Relaxed structures from a DFT study of an O vacancy holding one H in amorphous Ga-Zn oxide (Ga:Zn = 2:1)

They can include metastable forms and reference structures, such as a clean host or a free molecule. Learned potentials proposed many of the starting structures, and made any amorphous part.

A periodic cell (Ga48HO95Zn24, charge -1), relaxed in HSE06:
168
Lattice="12.8389 0 0 0 12.8389 0 0 0 12.8389" pbc="T T T"
Zn 9.248 7.808 0.039
O 1.323 4.043 0.123
Zn 4.368 8.245 0.186
O 11.37 10.772 0.195
Ga 12.328 4.019 0.263
O 5.77 9.65 0.285
O 6.46 1.728 0.415
O 11.727 2.221 0.408
O 5.021 12.303 0.401
O 0.622 12.623 0.487
Ga 9.979 1.413 0.848
O 6.828 4.722 0.779
O 9.198 12.459 0.802
O 4.894 6.502 0.876
Zn 3.261 11.383 0.896
Zn 2.593 2.935 1.133
O 7.664 7.713 1.235
O 3.117 9.269 1.275
Ga 7.176 3.033 1.415
Ga 11.868 6.657 1.41
O 10.746 8.088 1.387
Ga 12.699 1.048 1.516
O 8.975 2.752 1.62
Ga 1.378 8.81 1.681
Ga 6.804 9.251 1.749
Ga 11.357 9.814 1.743
O 11.607 4.858 1.78
Ga 7.247 6.075 1.974
O 0.689 7.107 2.149
O 1.179 2.041 2.285
O 3.835 3.899 2.337
O 7.317 10.94 2.287
Zn 5.73 12.109 2.264
O 11.085 0.759 2.388
Ga 4.348 5.688 2.369
O 0.215 10.068 2.477
Ga 8.921 11.782 2.535
Zn 10.038 4.046 2.632
O 8.88 5.631 2.737
O 3.83 11.563 2.796
O 10.167 10.513 2.935
O 6.444 2.628 3.091
Zn 3.924 9.576 3.094
O 5.968 5.841 3.289
O 5.704 8.923 3.292
O 3.18 6.612 3.377
Ga 1.469 6.068 3.491
O 8.699 0.379 3.722
Ga 4.748 3.041 3.706
Ga 1.705 2.507 3.939
O 2.229 9.283 3.911
O 5.667 0.148 4.004
Ga 10.41 1.224 4.063
O 3.416 1.763 4.089
O 1.266 4.347 4.101
O 8.353 8.307 4.134
Ga 0.992 10.644 4.146
Ga 9.155 6.649 4.211
Ga 7.104 1.249 4.251
O 10.144 3.005 4.261
Ga 3.65 12.71 4.301
O 10.835 7.404 4.387
O 1.698 12.337 4.425
Zn 10.081 9.336 4.517
Ga 6.755 8.816 4.803
Zn 5.268 5.923 5.071
O 0.86 6.777 5.078
O 11.39 0.433 5.34
O 4.883 4.016 5.251
Zn 2.451 7.961 5.317
O 12.511 10.404 5.41
O 0.797 2.33 5.515
Zn 8.861 3.532 5.594
O 8.702 5.541 5.617
Ga 11.985 6.792 5.636
Zn 0.434 0.42 5.721
O 7.354 2.264 5.731
Ga 0.569 4.126 5.876
O 6.745 10.263 5.937
O 6.451 7.339 6.012
O 9.727 10.445 5.966
O 3.83 6.803 6.125
O 4.01 12.187 6.134
O 11.784 5.021 6.227
Zn 10.954 11.75 6.344
Zn 5.799 3.149 6.653
O 1.89 9.027 6.779
Ga 0.161 9.461 6.902
Ga 5.437 11.185 6.877
Ga 7.927 6.547 6.958
O 11.92 7.918 7.101
Zn 8.368 9.89 7.087
O 1.722 4.545 7.241
Zn 5.032 8.003 7.225
O 8.984 7.99 7.287
O 9.577 3.257 7.425
Ga 3.203 5.675 7.4
O 1.183 12.827 7.439
O 4.597 9.767 7.606
Ga 2.998 12.837 7.57
Ga 10.851 4.489 7.848
O 3.725 1.584 8.037
O 4.335 4.404 8.057
O 6.032 12.368 8.188
O 7.531 5.492 8.344
Ga 10.518 7.704 8.278
Zn 2.767 9.679 8.274
O 11.066 12.095 8.278
O 6.494 2.855 8.409
O 0.144 10.338 8.474
Ga 8.286 2.745 8.645
Zn 2.9 3.169 8.625
O 12.396 4.02 8.68
O 2.319 6.538 8.762
O 10.261 5.963 8.863
O 4.978 7.087 8.916
O 8.14 10.473 8.905
Zn 5.388 1.31 8.968
Zn 5.812 4.91 9.135
Ga 0.861 5.355 9.067
O 2.799 11.609 9.077
O 8.44 0.845 9.162
Ga 0.902 12.104 9.177
Ga 7.381 12.061 9.386
Ga 10.202 0.322 9.472
Ga 11.436 10.676 9.513
O 10.523 9.036 9.564
Zn 0.108 2.447 9.686
O 11.087 1.839 9.837
O 1.79 3.967 10.032
O 12.652 6.629 9.962
O 7.879 7.703 9.993
O 1.174 0.938 10.08
O 8.857 3.811 10.071
Ga 8.351 5.763 10.123
Ga 3.393 7.301 10.138
Ga 6.074 8 10.143
O 2.895 9.091 10.127
H 6.048 9.562 10.143
Ga 8.754 9.314 10.207
O 12.756 11.386 10.649
O 10.063 11.683 10.597
Ga 3.537 10.762 10.7
O 5.661 1.187 10.816
O 6.629 5.363 10.827
Ga 10.148 2.908 11.005
Ga 11.262 5.951 10.984
O 7.237 11.858 11.23
O 4.877 7.342 11.392
O 11.417 4.136 11.458
O 9.559 6.381 11.512
O 2.344 6.529 11.498
Ga 2.451 4.698 11.646
Zn 0.717 7.566 11.597
Zn 7.471 0.999 11.7
Zn 1.776 0.552 11.856
Ga 5.654 11.068 11.886
O 9.279 1.627 11.95
O 4.163 4.229 11.953
O 8.926 9.584 12.022
O 2.325 11.387 12.024
Ga 5.497 5.431 12.274
Ga 9.722 11.243 12.328
Ga 0.358 10.965 12.39
Ga 4.873 1.231 12.455
O 12.302 6.333 12.516
O 3.144 1.551 12.778
O 0.663 9.118 12.782

A periodic cell (Ga48HO95Zn24, charge +1), relaxed in r2SCAN:
168
Lattice="12.8389 0 0 0 12.8389 0 0 0 12.8389" pbc="T T T"
O 1.376 3.983 0.048
O 3.033 1.346 0.066
O 6.401 2.155 0.123
Zn 9.293 7.825 0.054
Zn 4.488 8.195 0.189
O 11.419 10.74 0.231
Ga 12.382 3.94 0.303
O 5.744 9.762 0.346
O 11.781 2.131 0.387
O 5.109 12.574 0.384
O 4.728 6.289 0.523
O 0.725 12.57 0.591
Ga 10.016 1.405 0.842
O 6.976 4.721 0.803
O 9.239 12.475 0.834
Zn 3.086 12.221 0.89
Zn 2.553 2.895 1.161
O 7.663 7.749 1.196
O 3.193 8.904 1.33
O 10.785 8.042 1.393
Ga 7.252 2.996 1.463
Ga 11.928 6.616 1.496
Ga 12.707 0.983 1.583
O 9.035 2.73 1.673
Ga 1.441 8.744 1.687
Ga 6.845 9.315 1.746
O 11.638 4.799 1.796
Ga 11.381 9.775 1.791
Ga 7.363 6.12 1.991
O 3.919 3.867 2.185
Ga 4.357 5.694 2.195
Zn 5.716 12.127 2.221
O 1.15 2.059 2.304
O 0.73 7.066 2.254
O 7.348 11.002 2.285
O 11.088 0.761 2.449
O 0.267 10.025 2.432
Ga 8.968 11.79 2.578
Zn 10.078 4.06 2.695
O 3.75 11.677 2.664
O 8.959 5.683 2.794
Zn 3.949 9.683 2.935
O 6.421 2.51 3.042
O 10.213 10.517 2.999
O 5.955 5.919 3.135
O 5.729 8.988 3.269
O 3.317 6.486 3.431
Ga 4.74 3.053 3.639
Ga 1.568 6.06 3.573
O 8.689 0.365 3.786
O 2.314 9.314 3.892
O 5.645 0.05 4.032
Ga 1.704 2.473 3.969
Ga 10.374 1.252 4.103
O 3.426 1.758 4.061
O 1.309 4.325 4.115
Ga 1.004 10.607 4.109
O 8.441 8.409 4.216
Ga 7.056 1.181 4.29
O 10.114 3.033 4.321
Ga 9.207 6.738 4.271
Ga 3.634 12.693 4.278
O 10.906 7.448 4.415
O 1.653 12.333 4.397
Zn 10.316 9.456 4.673
Ga 6.78 8.864 4.774
Zn 5.054 6.043 4.865
O 4.86 4.094 5.135
O 0.962 6.769 5.166
O 12.418 10.253 5.238
O 11.309 0.446 5.416
Zn 2.446 8.088 5.362
O 0.758 2.292 5.521
Zn 8.755 3.562 5.569
O 8.681 5.575 5.65
Ga 12.063 6.814 5.644
Zn 0.369 0.375 5.67
O 7.268 2.281 5.724
Ga 0.571 4.1 5.862
O 6.371 7.371 5.945
O 6.744 10.299 5.946
O 3.778 6.876 6.128
O 3.953 12.107 6.104
O 11.798 5.027 6.181
O 9.916 10.319 6.32
Zn 10.778 11.915 6.535
Zn 5.69 3.19 6.58
O 1.853 9.279 6.704
Ga 7.804 6.576 6.915
Ga 0.073 9.542 6.856
Ga 5.407 11.184 6.879
O 11.938 7.924 7.126
Zn 8.284 9.91 7.132
O 1.748 4.483 7.221
Zn 4.999 8.069 7.177
O 8.842 8.016 7.32
O 9.513 3.317 7.404
Ga 3.219 5.68 7.378
O 1.117 12.801 7.388
Ga 2.93 12.816 7.502
Ga 10.837 4.524 7.754
O 4.637 9.79 7.77
O 3.687 1.588 7.864
O 4.341 4.345 7.968
O 6.029 12.418 8.132
Ga 10.448 7.825 8.186
Zn 2.718 9.793 8.243
O 6.516 2.841 8.353
Zn 2.791 3.133 8.438
O 11.127 12.233 8.421
O 7.325 5.744 8.482
O 0.057 10.362 8.463
Ga 8.314 2.686 8.64
O 2.192 6.61 8.61
O 12.345 4.083 8.676
O 10.197 6.029 8.721
O 4.777 7.017 8.838
Zn 5.303 1.295 8.853
Ga 0.843 5.371 9.038
O 7.925 10.42 8.984
Zn 5.839 4.509 9.143
O 2.748 11.679 9.081
Ga 0.8 12.123 9.13
O 8.411 0.851 9.209
Ga 7.296 12.084 9.41
Ga 10.176 0.373 9.631
Zn 0.014 2.495 9.641
O 10.437 9.075 9.558
Ga 11.403 10.69 9.571
O 10.976 1.968 9.833
Ga 8.676 5.843 9.924
Ga 3.273 7.417 9.943
O 1.06 0.986 10.018
O 1.822 3.971 9.953
O 12.718 6.622 10.046
Ga 6.186 7.098 10.005
O 8.766 3.897 10.069
O 7.874 7.704 10.116
O 2.714 9.16 10.1
Ga 8.696 9.359 10.274
O 10.011 11.671 10.649
O 5.538 1.225 10.703
Ga 3.486 10.809 10.699
O 12.754 11.394 10.695
O 6.27 5.419 10.818
H 5.101 9.034 10.885
Ga 10.072 3.01 11.056
O 5.024 8.094 11.132
Ga 11.41 5.989 11.16
O 7.185 11.937 11.255
O 2.603 6.445 11.39
O 11.413 4.15 11.533
O 9.662 6.415 11.484
Ga 2.534 4.587 11.567
Zn 0.911 7.513 11.638
Zn 7.39 1.051 11.665
Zn 1.599 0.578 11.768
O 9.235 1.67 11.96
O 4.167 3.753 11.986
Ga 5.59 11.231 12.001
O 2.347 11.462 12.019
O 8.912 9.599 12.087
Ga 4.76 1.594 12.306
Ga 5.552 4.903 12.427
Ga 0.428 10.901 12.416
Ga 9.764 11.228 12.399
O 12.495 6.309 12.622
O 0.755 9.068 12.767

A periodic cell (Ga48HO95Zn24, charge +1), relaxed in HSE06:
168
Lattice="12.8389 0 0 0 12.8389 0 0 0 12.8389" pbc="T T T"
O 1.367 3.985 0.038
O 3.046 1.34 0.057
O 6.403 2.118 0.145
Zn 9.296 7.831 0.059
Zn 4.486 8.196 0.213
O 11.432 10.73 0.238
Ga 12.38 3.934 0.301
O 11.781 2.132 0.386
O 5.748 9.756 0.363
O 5.103 12.552 0.387
O 4.728 6.291 0.536
O 0.72 12.57 0.583
Ga 10.018 1.407 0.844
O 6.954 4.712 0.806
O 9.264 12.471 0.836
Zn 3.078 12.216 0.895
Zn 2.563 2.899 1.135
O 7.667 7.747 1.206
O 3.181 8.904 1.348
O 10.801 8.041 1.39
Ga 7.248 2.991 1.461
Ga 11.936 6.612 1.484
Ga 12.713 0.989 1.574
Ga 1.429 8.731 1.645
O 9.031 2.733 1.661
O 11.635 4.803 1.781
Ga 6.85 9.312 1.76
Ga 11.396 9.771 1.796
Ga 7.356 6.114 1.986
O 3.919 3.861 2.191
Ga 4.359 5.681 2.199
O 0.736 7.06 2.238
Zn 5.718 12.113 2.236
O 1.163 2.055 2.291
O 7.361 11.003 2.273
O 11.099 0.775 2.443
O 0.285 9.998 2.438
Ga 8.976 11.788 2.575
Zn 10.071 4.064 2.685
O 3.755 11.684 2.67
O 8.945 5.681 2.798
Zn 3.941 9.682 2.949
O 6.424 2.51 3.042
O 10.219 10.513 2.987
O 5.952 5.929 3.131
O 5.737 9.007 3.279
O 3.313 6.468 3.428
Ga 4.742 3.044 3.637
Ga 1.566 6.062 3.566
O 8.697 0.366 3.776
O 5.647 0.065 4.033
Ga 1.705 2.482 3.952
O 2.35 9.342 3.959
Ga 10.383 1.252 4.095
O 3.422 1.761 4.062
O 1.299 4.328 4.103
Ga 1.017 10.598 4.114
O 8.433 8.402 4.221
Ga 7.066 1.182 4.283
O 10.115 3.029 4.309
Ga 9.2 6.736 4.27
Ga 3.628 12.697 4.281
O 10.895 7.44 4.424
O 1.656 12.328 4.397
Zn 10.311 9.456 4.668
Ga 6.78 8.864 4.784
Zn 5.054 6.035 4.865
O 4.877 4.084 5.127
O 0.949 6.766 5.149
O 12.438 10.238 5.235
O 11.313 0.443 5.403
Zn 2.433 8.077 5.387
O 0.749 2.297 5.492
Zn 8.775 3.56 5.575
Ga 12.058 6.814 5.646
Zn 0.375 0.38 5.669
O 7.283 2.277 5.715
O 8.678 5.58 5.65
Ga 0.568 4.097 5.848
O 6.742 10.3 5.948
O 6.377 7.374 5.951
O 3.782 6.865 6.135
O 3.956 12.121 6.109
O 11.804 5.029 6.187
O 9.896 10.35 6.287
Zn 10.744 11.945 6.544
Zn 5.71 3.183 6.569
O 1.827 9.212 6.763
Ga 7.813 6.586 6.915
Ga 0.066 9.539 6.858
Ga 5.408 11.187 6.874
O 11.922 7.929 7.119
Zn 8.29 9.918 7.131
O 1.744 4.47 7.204
Zn 5.005 8.047 7.194
O 8.845 8.023 7.328
O 9.518 3.322 7.417
Ga 3.203 5.665 7.361
O 1.128 12.819 7.392
Ga 2.936 12.826 7.508
O 4.64 9.786 7.742
Ga 10.843 4.527 7.758
O 3.693 1.583 7.896
O 4.34 4.356 7.962
O 6.03 12.411 8.135
Ga 10.447 7.826 8.191
Zn 2.741 9.802 8.238
O 6.519 2.856 8.352
Zn 2.803 3.143 8.438
O 0.024 10.41 8.433
O 11.069 12.246 8.425
O 7.346 5.745 8.475
Ga 8.312 2.698 8.648
O 2.198 6.583 8.612
O 12.349 4.079 8.673
O 10.198 6.031 8.715
Zn 5.323 1.3 8.859
O 4.794 7.026 8.867
Ga 0.845 5.357 9.046
O 7.945 10.432 8.987
Zn 5.845 4.546 9.119
O 2.748 11.675 9.08
Ga 0.809 12.12 9.126
O 8.391 0.864 9.23
Ga 7.288 12.079 9.415
O 10.44 9.089 9.548
Ga 10.152 0.384 9.649
Zn 12.832 2.477 9.632
Ga 11.389 10.713 9.56
O 10.956 1.975 9.839
Ga 8.676 5.85 9.913
Ga 3.268 7.407 9.934
O 1.044 0.975 10.018
O 1.824 3.97 9.953
O 12.709 6.607 10.038
O 8.763 3.905 10.073
Ga 6.18 7.12 10.055
O 7.87 7.713 10.113
O 2.723 9.15 10.092
Ga 8.703 9.36 10.27
O 5.548 1.219 10.711
Ga 3.475 10.798 10.7
O 12.757 11.382 10.681
O 10.022 11.687 10.668
O 6.266 5.43 10.823
H 5.075 9.047 10.905
Ga 10.061 3.017 11.061
Ga 11.405 5.986 11.159
O 5.013 8.111 11.154
O 7.171 11.925 11.253
O 2.595 6.447 11.379
O 11.396 4.155 11.546
O 9.662 6.427 11.467
Ga 2.529 4.592 11.562
Zn 0.901 7.511 11.614
Zn 7.399 1.045 11.662
Zn 1.609 0.57 11.762
O 9.238 1.675 11.965
O 4.153 3.776 11.995
Ga 5.594 11.211 12.01
O 2.343 11.458 12.017
O 8.93 9.601 12.078
Ga 4.782 1.529 12.324
Ga 5.537 4.913 12.424
Ga 0.424 10.905 12.403
Ga 9.784 11.221 12.406
O 12.489 6.319 12.61
O 0.76 9.072 12.743

A periodic cell (Ga48HO95Zn24, charge +1), relaxed in r2SCAN:
168
Lattice="12.8389 0 0 0 12.8389 0 0 0 12.8389" pbc="T T T"
O 1.507 4.015 0.041
Zn 9.265 7.78 0.057
Zn 4.494 8.227 0.24
O 11.233 10.729 0.209
Ga 12.513 3.92 0.27
Ga 6.679 11.086 0.331
O 11.903 2.139 0.367
O 0.821 12.457 0.419
O 4.764 6.306 0.549
O 5.923 9.493 0.748
O 6.875 4.485 0.813
O 5.321 12.292 0.772
Ga 10.137 1.433 0.877
Zn 2.777 2.774 0.92
Zn 3.547 11.239 0.865
O 9.348 12.543 0.968
O 7.677 7.518 1.211
Ga 7.245 2.711 1.304
O 3.197 9.26 1.313
Ga 0.032 0.92 1.44
Ga 11.955 6.634 1.405
O 10.728 7.993 1.433
O 9.024 2.663 1.732
O 11.713 4.813 1.726
Ga 1.409 8.857 1.676
Ga 11.237 9.745 1.757
Ga 7.379 5.871 1.955
O 1.365 1.97 2.111
O 3.97 3.772 2.154
Ga 4.379 5.596 2.175
O 0.753 7.138 2.155
Ga 6.999 8.939 2.217
O 7.394 10.967 2.214
O 11.304 0.798 2.446
O 0.12 10.058 2.376
Zn 10.151 4.041 2.625
Ga 9.027 11.841 2.638
O 8.986 5.591 2.786
Zn 5.75 12.036 2.827
O 6.348 2.119 2.909
O 3.858 11.581 2.948
O 10.124 10.454 3.027
O 5.968 5.855 3.129
Zn 3.875 9.528 3.173
O 3.311 6.512 3.315
Ga 1.551 6.11 3.478
O 5.633 9 3.542
Ga 4.759 2.901 3.594
O 8.861 0.426 3.823
Ga 1.689 2.539 3.786
O 2.094 9.231 3.793
O 8.126 8.361 3.898
O 3.37 1.667 4.036
O 1.302 4.368 4.002
Ga 10.569 1.32 4.07
Ga 0.761 10.526 4.081
Ga 9.133 6.786 4.16
O 10.25 3.089 4.294
O 1.329 12.272 4.346
Ga 3.134 12.64 4.287
Ga 7.306 1.299 4.373
O 10.763 7.574 4.466
O 6.145 12.714 4.625
Zn 5.057 5.953 4.844
Zn 10.293 9.533 4.759
Ga 6.712 8.789 5.019
O 4.879 3.988 5.053
O 0.859 6.774 5.071
O 12.19 10.214 5.214
O 0.634 2.311 5.265
Zn 2.349 8.052 5.362
O 11.293 0.482 5.477
Zn 8.941 3.684 5.579
O 8.736 5.676 5.599
Ga 11.966 6.844 5.623
O 7.359 2.512 5.696
Zn 0.311 0.465 5.82
Ga 0.517 4.099 5.751
O 3.724 6.833 6.045
O 6.367 7.239 6.029
O 3.816 12.172 5.972
O 6.631 10.23 6.11
O 11.779 5.064 6.174
O 9.521 10.508 6.188
Ga 5.659 11.797 6.207
O 1.694 9.368 6.527
Zn 10.514 12.005 6.494
Zn 5.709 3.291 6.637
Ga 12.767 9.582 6.832
Ga 7.889 6.556 6.97
O 1.735 4.367 7.095
O 11.84 7.97 7.109
Ga 3.093 5.604 7.243
Zn 4.972 7.801 7.284
O 8.785 8.121 7.275
O 1.224 0.155 7.434
O 9.553 3.427 7.44
Zn 8.148 10.062 7.401
O 4.362 9.577 7.469
Ga 3.066 0.023 7.559
Ga 10.871 4.618 7.829
O 4.351 4.42 7.867
O 3.844 1.611 7.984
O 5.822 12.343 7.963
H 4.974 10.012 8.073
Ga 10.361 7.881 8.216
Zn 2.472 9.755 8.152
O 10.93 12.278 8.335
O 7.486 5.562 8.415
O 0.001 10.516 8.362
O 6.482 2.99 8.452
Zn 2.883 3.142 8.491
O 2.254 6.58 8.572
Ga 8.308 2.946 8.715
O 12.382 4.137 8.704
Zn 5.592 1.308 8.834
O 10.177 6.115 8.767
O 4.936 6.947 9.016
O 2.775 11.616 8.966
Zn 5.761 4.858 9.119
Ga 0.844 5.433 9.074
Ga 0.911 12.178 9.147
O 7.581 10.512 9.216
O 8.395 1.206 9.405
O 10.32 9.252 9.465
Ga 11.363 10.834 9.529
Ga 10.077 0.478 9.564
Zn 0.145 2.497 9.701
Ga 6.002 11.47 9.702
O 11.123 1.953 9.829
O 1.82 3.993 9.918
Ga 8.551 5.881 10.028
O 12.686 6.724 9.977
Ga 3.343 7.449 9.995
O 7.849 7.792 10.035
O 2.619 9.144 9.962
O 1.198 0.952 10.102
O 8.892 3.991 10.172
Ga 8.619 9.46 10.317
Ga 6.125 7.432 10.401
Ga 3.765 10.601 10.442
O 5.733 0.41 10.584
O 12.832 11.333 10.641
O 10.101 11.794 10.663
O 6.555 5.645 10.894
Ga 10.221 3.013 11.032
Ga 11.4 6.03 11.108
O 4.77 8.298 11.197
Zn 7.717 0.927 11.33
O 2.49 6.526 11.36
O 11.531 4.2 11.525
Ga 2.566 4.682 11.505
O 9.66 6.456 11.49
Zn 0.875 7.664 11.54
O 4.274 4.047 11.576
Zn 2.016 0.35 11.732
O 3.022 11.456 11.886
O 7.655 11.81 11.859
O 9.415 1.714 12.014
O 8.904 9.55 12.128
Ga 5.074 0.857 12.322
Ga 5.604 4.983 12.347
Ga 9.546 11.342 12.347
Ga 0.147 10.924 12.418
O 12.495 6.454 12.533
O 3.388 1.391 12.62
O 6.557 1.885 12.689
O 0.786 9.195 12.737

A periodic cell (Ga48HO95Zn24, charge +1), relaxed in HSE06:
168
Lattice="12.8389 0 0 0 12.8389 0 0 0 12.8389" pbc="T T T"
O 1.487 4.011 0.041
Zn 9.263 7.786 0.065
Zn 4.509 8.23 0.242
O 11.232 10.71 0.211
Ga 12.5 3.922 0.281
Ga 6.686 11.085 0.339
O 11.892 2.147 0.374
O 0.791 12.459 0.399
O 4.762 6.308 0.561
O 6.863 4.487 0.82
O 5.939 9.492 0.752
Zn 3.558 11.235 0.849
O 5.323 12.28 0.767
Ga 10.133 1.437 0.879
Zn 2.786 2.775 0.897
O 9.37 12.538 0.968
O 7.68 7.518 1.225
Ga 7.238 2.715 1.306
O 3.197 9.267 1.312
Ga 0.028 0.924 1.429
Ga 11.961 6.638 1.413
O 10.738 7.994 1.437
O 9.016 2.665 1.725
O 11.707 4.822 1.729
Ga 1.413 8.859 1.672
Ga 11.245 9.743 1.763
Ga 7.37 5.872 1.96
O 1.37 1.957 2.099
O 3.968 3.768 2.157
Ga 4.376 5.587 2.177
O 0.76 7.14 2.153
Ga 7.001 8.938 2.226
O 7.404 10.97 2.212
O 11.307 0.81 2.443
O 0.128 10.051 2.378
Zn 10.137 4.046 2.626
Ga 9.037 11.841 2.633
O 8.969 5.594 2.799
Zn 5.759 12.025 2.837
O 6.348 2.124 2.912
O 10.129 10.454 3.024
O 3.868 11.591 2.957
O 5.96 5.861 3.126
Zn 3.875 9.548 3.166
O 3.303 6.485 3.32
Ga 1.545 6.099 3.47
O 5.636 9.016 3.542
Ga 4.755 2.896 3.59
O 8.863 0.426 3.811
Ga 1.684 2.538 3.767
O 2.104 9.229 3.799
O 8.114 8.358 3.899
O 3.364 1.669 4.032
O 1.288 4.361 3.984
Ga 10.572 1.319 4.066
Ga 0.772 10.517 4.078
Ga 9.126 6.793 4.164
O 10.246 3.082 4.288
Ga 3.14 12.644 4.291
Ga 7.313 1.302 4.365
O 1.345 12.255 4.352
O 10.752 7.572 4.483
O 6.155 12.723 4.629
Zn 5.043 5.945 4.84
Zn 10.315 9.553 4.767
O 4.894 3.978 5.044
Ga 6.707 8.797 5.018
O 0.845 6.761 5.055
O 0.624 2.311 5.237
O 12.215 10.19 5.21
Zn 2.331 8.033 5.357
O 11.293 0.468 5.462
Zn 8.954 3.687 5.588
O 8.73 5.685 5.602
Ga 11.963 6.84 5.624
O 7.374 2.51 5.686
Ga 0.521 4.092 5.737
Zn 0.314 0.468 5.804
O 6.367 7.251 6.027
O 3.828 12.194 5.977
O 3.716 6.819 6.051
O 6.645 10.248 6.093
O 11.792 5.061 6.176
O 9.543 10.518 6.205
Ga 5.668 11.807 6.208
O 1.687 9.329 6.546
Zn 10.497 12.039 6.526
Zn 5.729 3.286 6.624
Ga 12.77 9.574 6.836
Ga 7.887 6.569 6.964
O 1.766 4.328 7.054
O 11.835 7.969 7.107
Ga 3.085 5.59 7.244
Zn 4.961 7.792 7.276
O 8.779 8.127 7.289
O 1.225 0.165 7.427
O 4.393 9.586 7.444
Zn 8.149 10.069 7.394
O 9.562 3.441 7.453
Ga 3.058 0.035 7.557
Ga 10.885 4.626 7.831
O 4.357 4.421 7.865
O 3.845 1.601 8.012
O 5.853 12.348 7.959
Zn 2.515 9.77 8.126
H 4.991 10.004 8.067
Ga 10.359 7.892 8.211
O 12.806 10.553 8.331
O 6.498 2.988 8.441
O 7.488 5.585 8.415
O 10.908 12.304 8.358
Zn 2.88 3.149 8.463
O 2.243 6.556 8.57
Ga 8.318 2.95 8.722
O 12.398 4.152 8.699
Zn 5.599 1.308 8.841
O 10.178 6.124 8.752
O 2.769 11.615 8.949
O 4.923 6.954 9.01
Zn 5.777 4.855 9.1
Ga 0.842 5.44 9.115
Ga 0.904 12.168 9.13
O 7.578 10.501 9.223
O 8.404 1.223 9.423
O 10.311 9.263 9.457
Ga 11.349 10.847 9.527
Ga 10.081 0.499 9.598
Zn 0.14 2.493 9.701
Ga 6.007 11.472 9.69
O 11.114 1.981 9.843
O 1.821 3.989 9.922
O 2.639 9.141 9.934
Ga 8.567 5.894 10.011
O 12.674 6.726 9.995
Ga 3.34 7.446 9.991
O 1.174 0.931 10.095
O 7.834 7.78 10.055
O 8.888 4.008 10.172
Ga 8.611 9.444 10.315
Ga 6.111 7.41 10.398
Ga 3.76 10.603 10.429
O 5.741 0.401 10.589
O 12.836 11.298 10.626
O 10.121 11.815 10.684
O 6.51 5.624 10.888
Ga 10.208 3.032 11.044
Ga 11.397 6.037 11.13
O 4.767 8.28 11.196
Zn 7.718 0.923 11.346
O 2.478 6.516 11.341
O 11.514 4.213 11.546
Ga 2.55 4.677 11.514
O 9.66 6.468 11.481
Zn 0.872 7.663 11.55
Zn 2.011 0.338 11.723
O 4.235 4.021 11.673
O 3.02 11.446 11.874
O 7.667 11.806 11.877
O 9.415 1.728 12.019
O 8.912 9.549 12.116
Ga 5.076 0.847 12.322
Ga 9.552 11.334 12.348
Ga 5.586 4.982 12.359
Ga 0.135 10.919 12.407
O 12.492 6.461 12.545
O 3.389 1.364 12.621
O 6.552 1.872 12.704
O 0.792 9.2 12.739
